Relaxed structures from a DFT study of a free-standing 1.12 nm thick (110) film of Mo (Im-3m); 5 atomic layers, with 7.1 F atoms/nm² adsorbed in an ordered layer on the top face

They can include metastable forms, forms that only their symmetry keeps from distorting, and reference structures, such as a clean host or a free molecule. Many lattices were held, and may come from another functional.

A film (1 F and 10 Mo atoms), relaxed in PBEsol:
11
Lattice="1.821 2.5753 0 -3.642 2.5753 0 0 0 23.9" pbc="T T F"
Mo -3.632 2.582 7.629
Mo -0.9 2.582 7.623
Mo -1.812 1.293 9.719
Mo -2.722 3.868 9.714
Mo -3.633 2.579 11.94
Mo -0.901 2.579 11.911
Mo -2.721 3.865 14.095
Mo -1.813 1.289 14.151
Mo -0.907 2.577 16.167
Mo -3.633 2.57 16.343
F 1.788 2.571 18.231

A film (1 F and 10 Mo atoms), relaxed in PBEsol:
11
Lattice="1.821 2.5753 0 -3.642 2.5753 0 0 0 23.9" pbc="T T F"
Mo -0.01 0.021 7.628
Mo -0.918 2.6 7.63
Mo -1.827 1.309 9.716
Mo 0.899 1.309 9.716
Mo 0.001 0.027 11.925
Mo -0.918 2.595 11.926
Mo 0.91 1.319 14.14
Mo 0.001 3.861 14.133
Mo -3.455 2.58 16.301
Mo -1.03 2.611 16.255
F -0.123 1.539 17.787

A film (1 F and 10 Mo atoms), relaxed in PBEsol:
11
Lattice="1.821 2.5753 0 -3.642 2.5753 0 0 0 23.9" pbc="T T F"
Mo -3.608 2.552 7.61
Mo -0.88 2.555 7.614
Mo -2.701 3.837 9.7
Mo 0.035 3.834 9.699
Mo -0.871 2.539 11.908
Mo -1.779 5.113 11.907
Mo -2.689 3.821 14.119
Mo 0.059 3.807 14.119
Mo -0.932 2.575 16.215
Mo -1.628 5.012 16.287
F 0.253 1.722 17.699

A film (1 F and 10 Mo atoms), relaxed in PBEsol:
11
Lattice="1.821 2.5753 0 -3.642 2.5753 0 0 0 23.9" pbc="T T F"
Mo -3.636 2.581 7.603
Mo -0.905 2.587 7.607
Mo -1.817 1.288 9.691
Mo 0.909 1.29 9.692
Mo -0.914 2.567 11.902
Mo -1.82 5.143 11.901
Mo -2.738 3.846 14.113
Mo 0.005 3.825 14.112
Mo -0.999 2.581 16.212
Mo -3.481 2.488 16.281
F 0.124 1.662 17.705

A film (1 F and 10 Mo atoms), relaxed in PBEsol:
11
Lattice="1.821 2.5753 0 -3.642 2.5753 0 0 0 23.9" pbc="T T F"
Mo -0.869 2.536 7.647
Mo -1.784 5.108 7.647
Mo -2.695 3.82 9.735
Mo 0.043 3.82 9.735
Mo -0.877 2.522 11.945
Mo -1.778 5.106 11.945
Mo -2.693 3.832 14.153
Mo 0.036 3.792 14.157
Mo -3.456 2.511 16.293
Mo -1.051 2.523 16.308
F -0.527 1.155 17.835

A film (1 F and 10 Mo atoms), relaxed in r2SCAN:
11
Lattice="1.821 2.5753 0 -3.642 2.5753 0 0 0 23.9" pbc="T T F"
Mo -0.872 2.533 7.572
Mo -1.781 5.103 7.57
Mo -2.696 3.818 9.692
Mo 0.043 3.817 9.693
Mo -0.88 2.525 11.939
Mo -1.776 5.102 11.939
Mo -2.696 3.833 14.182
Mo 0.04 3.794 14.186
Mo -3.454 2.516 16.35
Mo -1.046 2.53 16.369
F -0.534 1.152 17.908
